Relaxed structures: Pm-3m KMgF3(100) on Fd-3m CoAl2O4(100)

2 cells of KMgF3(100) on 1 of CoAl2O4(100), with [01-1] along [011]; the film is strained by +2.1% and +2.1% in the plane and −0.9% along its normal. The learned potential PET-MAD placed the film on the substrate, for up to three pairs of terminations. DFT then relaxed up to 6 Å on each side of the interface, with the rest of the substrate held and the rest of the film rigid, and the same atoms of each slab alone.

The interface (18 Al, 9 Co, 30 F, 10 K, 10 Mg and 36 O atoms), relaxed in r2SCAN+rVV10:
113
Lattice="5.7049 0 0 0 5.7049 0 0 0 51.2" pbc="T T F"
O 1.255 5.503 6.647
O 4.094 4.053 7.167
Al 5.629 4.783 7.314
Co 2.711 5.496 7.806
O 5.605 1.723 8.822
Al 4.186 2.963 8.861
O 2.789 1.593 8.975
O 0.092 4.169 8.989
Al 1.334 2.791 9.212
O 2.704 4.104 9.225
Co 5.703 0.186 10.031
O 4.093 2.849 10.881
Al 2.878 1.41 11.02
O 1.567 2.779 11.02
O 4.118 0 11.14
Al 2.834 4.267 11.058
O 1.576 0.01 11.153
Co 5.631 2.852 12.063
O 2.852 1.263 12.941
O 2.852 4.442 12.941
Al 1.426 0 13.056
Al 4.279 0 13.056
O 0 1.263 13.172
O 0 4.442 13.172
Co 2.852 2.852 14.065
O 1.263 0 14.958
O 4.442 0 14.958
Al 0 1.426 15.073
Al 0 4.279 15.073
O 1.263 2.852 15.189
O 4.442 2.852 15.189
Co 2.852 0 16.082
O 0 1.59 16.975
O 0 4.115 16.975
Al 1.426 2.852 17.09
Al 4.279 2.852 17.09
O 2.852 1.59 17.206
O 2.852 4.115 17.206
Co 0 0 18.099
O 1.59 2.852 18.991
O 4.115 2.852 18.991
Al 2.852 1.426 19.107
Al 2.852 4.279 19.107
O 1.59 0 19.223
O 4.115 0 19.223
Co 0.007 2.919 20.104
O 2.851 1.28 21.017
O 2.856 4.431 21.035
Al 4.285 0.021 21.095
O 0.058 1.279 21.149
Al 1.446 5.683 21.136
O 5.698 4.473 21.264
Co 2.77 2.849 22.247
O 4.469 0.121 22.922
Al 0.066 1.528 22.953
O 1.248 0.052 23.154
Al 5.611 4.343 23.244
O 4.444 2.759 23.343
O 1.132 2.96 23.254
Co 2.996 0.036 24.171
O 4.523 4.546 25.026
O 2.826 1.601 25.188
Al 4.062 2.823 25.189
F 5.57 2.251 26.009
Mg 1.796 1.533 26.817
F 3.369 3.33 26.94
Mg 4.621 4.961 26.944
F 0.677 5.674 26.991
F 3.298 0.459 27.515
F 1.603 2.011 28.773
K 4.697 1.924 28.948
F 4.86 4.543 28.878
K 1.877 4.627 28.975
F 0.418 0.424 30.827
F 3.266 0.427 30.764
Mg 1.821 1.85 30.799
F 3.268 3.26 30.82
Mg 4.713 4.696 30.826
F 0.421 3.271 30.922
F 1.841 1.846 32.785
K 4.693 1.846 32.785
K 1.841 4.698 32.785
F 4.693 4.698 32.785
F 0.414 0.42 34.742
F 3.267 0.42 34.742
Mg 1.841 1.846 34.742
F 0.414 3.272 34.742
F 3.267 3.272 34.742
Mg 4.693 4.698 34.742
F 1.841 1.846 36.698
K 4.693 1.846 36.698
K 1.841 4.698 36.698
F 4.693 4.698 36.698
F 0.414 0.42 38.655
F 3.267 0.42 38.655
Mg 1.841 1.846 38.655
F 0.414 3.272 38.655
F 3.267 3.272 38.655
Mg 4.693 4.698 38.655
F 1.84 1.847 40.62
K 4.691 1.844 40.603
K 1.838 4.697 40.603
F 4.692 4.699 40.62
F 0.415 0.42 42.573
F 3.268 0.421 42.573
Mg 1.839 1.847 42.593
F 0.415 3.274 42.573
F 3.268 3.273 42.573
Mg 4.692 4.699 42.593
K 4.695 1.849 44.447
K 1.842 4.701 44.447
F 1.839 1.848 44.548
F 4.691 4.701 44.548

The strained slab of Pm-3m KMgF3(100) alone (30 F, 10 K and 10 Mg atoms), relaxed in r2SCAN+rVV10:
50
Lattice="5.7049 0 0 0 5.7049 0 0 0 30.72" pbc="T T F"
F 0.416 0.423 6.507
F 3.269 0.421 6.504
F 0.416 3.273 6.504
F 3.268 3.275 6.507
Mg 1.844 1.848 6.61
Mg 4.697 4.7 6.61
F 1.843 1.847 8.532
K 4.697 1.849 8.469
K 1.844 4.701 8.469
F 4.696 4.7 8.532
F 0.418 0.42 10.485
F 3.27 0.419 10.484
Mg 1.845 1.847 10.493
F 0.417 3.272 10.484
F 3.27 3.272 10.485
Mg 4.697 4.699 10.493
F 1.844 1.847 12.452
K 4.697 1.847 12.452
K 1.844 4.699 12.452
F 4.697 4.699 12.452
F 0.418 0.42 14.409
F 3.271 0.42 14.409
Mg 1.844 1.847 14.409
F 0.418 3.273 14.409
F 3.271 3.273 14.409
Mg 4.697 4.699 14.409
F 1.844 1.847 16.366
K 4.697 1.847 16.366
K 1.844 4.699 16.366
F 4.697 4.699 16.366
F 0.418 0.42 18.323
F 3.271 0.42 18.323
Mg 1.844 1.847 18.323
F 0.418 3.273 18.323
F 3.271 3.273 18.323
Mg 4.697 4.699 18.323
F 1.844 1.848 20.288
K 4.694 1.845 20.27
K 1.842 4.698 20.27
F 4.696 4.7 20.288
F 0.419 0.421 22.24
F 3.272 0.422 22.241
F 0.419 3.275 22.241
F 3.272 3.274 22.24
Mg 1.843 1.847 22.26
Mg 4.696 4.7 22.26
K 4.699 1.85 24.115
K 1.846 4.702 24.115
F 1.843 1.849 24.216
F 4.695 4.702 24.216

The interface (18 Al, 9 Co, 30 F, 10 K, 10 Mg and 36 O atoms), relaxed in r2SCAN+rVV10:
113
Lattice="5.7049 0 0 0 5.7049 0 0 0 51.84" pbc="T T F"
O 1.215 5.287 6.797
O 4.208 3.502 7.286
Al 5.591 4.462 7.375
Co 2.369 5.655 8.186
Al 4.192 2.875 9.008
O 5.655 1.711 9.095
O 0.076 4.184 9.149
O 2.759 1.579 9.217
Al 1.321 2.836 9.436
O 2.737 4.114 9.373
Co 5.692 0.146 10.217
O 4.084 2.843 11.078
Al 2.868 1.418 11.238
O 1.577 2.819 11.223
Al 2.855 4.276 11.238
O 1.582 0.011 11.346
O 4.117 0.002 11.337
Co 5.626 2.852 12.254
O 2.852 1.263 13.135
O 2.852 4.442 13.135
Al 1.426 0 13.251
Al 4.279 0 13.251
O 0 1.263 13.366
O 0 4.442 13.366
Co 2.852 2.852 14.259
O 1.263 0 15.152
O 4.442 0 15.152
Al 0 1.426 15.268
Al 0 4.279 15.268
O 1.263 2.852 15.383
O 4.442 2.852 15.383
Co 2.852 0 16.276
O 0 1.59 17.169
O 0 4.115 17.169
Al 1.426 2.852 17.285
Al 4.279 2.852 17.285
O 2.852 1.59 17.4
O 2.852 4.115 17.4
Co 0 0 18.293
O 1.59 2.852 19.186
O 4.115 2.852 19.186
Al 2.852 1.426 19.302
Al 2.852 4.279 19.302
O 1.59 0 19.417
O 4.115 0 19.417
Co 0.002 2.775 20.303
O 2.848 1.272 21.223
O 2.844 4.438 21.217
Al 1.421 0.018 21.308
Al 4.271 0.011 21.314
O 5.701 4.435 21.331
O 5.693 1.229 21.477
Co 2.805 2.851 22.409
Al 0.015 4.16 23.115
O 4.446 5.605 23.212
O 1.247 5.618 23.267
O 1.171 2.816 23.382
Al 0.026 1.364 23.528
O 4.444 2.868 23.538
Co 2.856 5.212 24.234
O 5.353 1.369 25.312
Al 4.206 2.666 25.405
O 3.071 3.951 25.511
F 4.216 2.589 27.215
Mg 0.004 1.107 27.341
Mg 2.693 4.136 27.448
F 1.356 5.482 27.418
F 1.353 2.623 27.451
F 4.207 5.481 27.551
F 5.61 1.256 29.338
K 2.773 1.206 29.356
F 2.804 3.989 29.374
K 5.628 4.046 29.357
Mg 5.626 1.204 31.308
F 1.349 2.626 31.335
F 4.203 2.625 31.34
Mg 2.779 4.047 31.328
F 1.35 5.478 31.295
F 4.202 5.478 31.315
K 2.776 1.199 33.282
F 5.629 1.199 33.282
F 2.776 4.052 33.282
K 5.629 4.052 33.282
Mg 5.629 1.199 35.239
F 1.35 2.625 35.239
F 4.202 2.625 35.239
Mg 2.776 4.052 35.239
F 1.35 5.478 35.239
F 4.202 5.478 35.239
K 2.776 1.199 37.196
F 5.629 1.199 37.196
F 2.776 4.052 37.196
K 5.629 4.052 37.196
Mg 5.629 1.199 39.153
F 1.35 2.625 39.153
F 4.202 2.625 39.153
Mg 2.776 4.052 39.153
F 1.35 5.478 39.153
F 4.202 5.478 39.153
K 2.774 1.198 41.1
F 5.628 1.201 41.118
F 2.776 4.053 41.118
K 5.626 4.05 41.1
Mg 5.627 1.2 43.091
F 1.351 2.626 43.07
F 4.203 2.627 43.071
Mg 2.775 4.053 43.091
F 1.351 5.479 43.071
F 4.203 5.479 43.07
K 2.778 1.202 44.945
K 5.63 4.055 44.945
F 5.627 1.202 45.046
F 2.774 4.054 45.046

The interface (18 Al, 9 Co, 30 F, 10 K, 10 Mg and 36 O atoms), relaxed in r2SCAN+rVV10:
113
Lattice="5.7049 0 0 0 5.7049 0 0 0 51.84" pbc="T T F"
O 1.215 5.287 6.773
O 4.208 3.502 7.262
Al 5.591 4.462 7.351
Co 2.369 5.655 8.162
Al 4.192 2.875 8.985
O 5.655 1.711 9.072
O 0.076 4.184 9.126
O 2.759 1.579 9.193
O 2.737 4.114 9.35
Al 1.321 2.836 9.412
Co 5.692 0.146 10.193
O 4.084 2.843 11.054
Al 2.868 1.418 11.214
O 1.577 2.819 11.199
Al 2.855 4.276 11.214
O 1.582 0.011 11.322
O 4.117 0.002 11.313
Co 5.626 2.852 12.23
O 2.852 1.263 13.111
O 2.852 4.442 13.111
Al 1.426 0 13.227
Al 4.279 0 13.227
O 0 1.263 13.342
O 0 4.442 13.342
Co 2.852 2.852 14.235
O 1.263 0 15.128
O 4.442 0 15.128
Al 0 1.426 15.244
Al 0 4.279 15.244
O 1.263 2.852 15.36
O 4.442 2.852 15.36
Co 2.852 0 16.252
O 0 1.59 17.145
O 0 4.115 17.145
Al 1.426 2.852 17.261
Al 4.279 2.852 17.261
O 2.852 1.59 17.377
O 2.852 4.115 17.377
Co 0 0 18.269
O 1.59 2.852 19.162
O 4.115 2.852 19.162
Al 2.852 1.426 19.278
Al 2.852 4.279 19.278
O 1.59 0 19.393
O 4.115 0 19.393
Co 0.002 2.772 20.277
O 2.848 1.274 21.2
O 2.844 4.432 21.188
Al 1.428 0.015 21.287
Al 4.268 0.007 21.291
O 0.004 4.435 21.298
O 5.697 1.229 21.462
Co 2.805 2.852 22.397
Al 0.012 4.164 23.079
O 1.254 5.609 23.246
O 4.43 5.593 23.174
O 1.176 2.825 23.396
Al 0.009 1.356 23.488
O 4.451 2.883 23.505
Co 2.848 5.174 24.245
O 5.337 1.337 25.256
Al 4.336 2.716 25.419
O 3.247 4.03 25.591
F 4.584 2.756 27.263
F 1.68 0.092 27.393
K 1.611 2.817 27.381
K 4.568 5.658 27.413
F 3.128 1.431 29.338
Mg 4.53 2.833 29.347
F 0.244 4.246 29.295
F 3.117 4.241 29.303
Mg 1.69 5.701 29.291
F 0.241 1.43 29.372
K 1.684 2.846 31.288
F 4.532 2.862 31.299
F 1.688 5.68 31.273
K 4.537 5.693 31.289
F 0.258 1.418 33.25
F 3.111 1.418 33.25
Mg 4.537 2.844 33.25
F 0.258 4.271 33.25
F 3.111 4.271 33.25
Mg 1.684 5.697 33.25
K 1.684 2.844 35.206
F 4.537 2.844 35.206
F 1.684 5.697 35.206
K 4.537 5.697 35.206
F 0.258 1.418 37.163
F 3.111 1.418 37.163
Mg 4.537 2.844 37.163
F 0.258 4.271 37.163
F 3.111 4.271 37.163
Mg 1.684 5.697 37.163
K 1.684 2.844 39.12
F 4.537 2.844 39.12
F 1.684 5.697 39.12
K 4.537 5.697 39.12
F 0.257 1.415 41.089
F 3.11 1.419 41.087
Mg 4.54 2.845 41.079
F 0.257 4.271 41.087
F 3.109 4.268 41.089
Mg 1.688 5.697 41.079
F 4.537 2.846 43.039
F 1.685 5.698 43.039
K 1.683 2.844 43.098
K 4.535 5.697 43.098
Mg 4.536 2.845 44.963
Mg 1.683 5.697 44.963
F 0.254 1.417 45.067
F 3.108 1.42 45.066
F 0.256 4.273 45.066
F 3.107 4.269 45.067

The strained slab of Pm-3m KMgF3(100) alone (30 F, 10 K and 10 Mg atoms), relaxed in r2SCAN+rVV10:
50
Lattice="5.7049 0 0 0 5.7049 0 0 0 30.72" pbc="T T F"
F 4.536 2.846 6.507
F 1.683 5.699 6.507
K 1.685 2.847 6.607
K 4.537 5.699 6.607
F 0.258 1.42 8.485
F 3.11 1.42 8.485
Mg 4.537 2.846 8.457
F 0.258 4.272 8.485
F 3.11 4.272 8.485
Mg 1.684 5.699 8.457
K 1.685 2.846 10.45
F 4.537 2.846 10.434
F 1.684 5.698 10.434
K 4.537 5.699 10.45
F 0.258 1.419 12.399
F 3.111 1.419 12.399
Mg 4.537 2.846 12.399
F 0.258 4.272 12.399
F 3.111 4.272 12.399
Mg 1.685 5.698 12.399
K 1.685 2.846 14.355
F 4.537 2.846 14.355
F 1.685 5.698 14.355
K 4.537 5.698 14.355
F 0.258 1.419 16.312
F 3.111 1.419 16.312
Mg 4.537 2.846 16.312
F 0.258 4.272 16.312
F 3.111 4.272 16.312
Mg 1.685 5.698 16.312
K 1.685 2.846 18.269
F 4.537 2.846 18.269
F 1.685 5.698 18.269
K 4.537 5.698 18.269
F 0.257 1.416 20.238
F 3.11 1.42 20.236
Mg 4.54 2.846 20.228
F 0.257 4.273 20.236
F 3.109 4.269 20.238
Mg 1.688 5.698 20.228
K 1.683 2.846 22.247
F 4.537 2.847 22.188
F 1.685 5.699 22.188
K 4.535 5.698 22.247
Mg 4.536 2.846 24.112
Mg 1.683 5.699 24.112
F 0.254 1.418 24.216
F 3.108 1.422 24.215
F 0.256 4.274 24.215
F 3.107 4.27 24.216
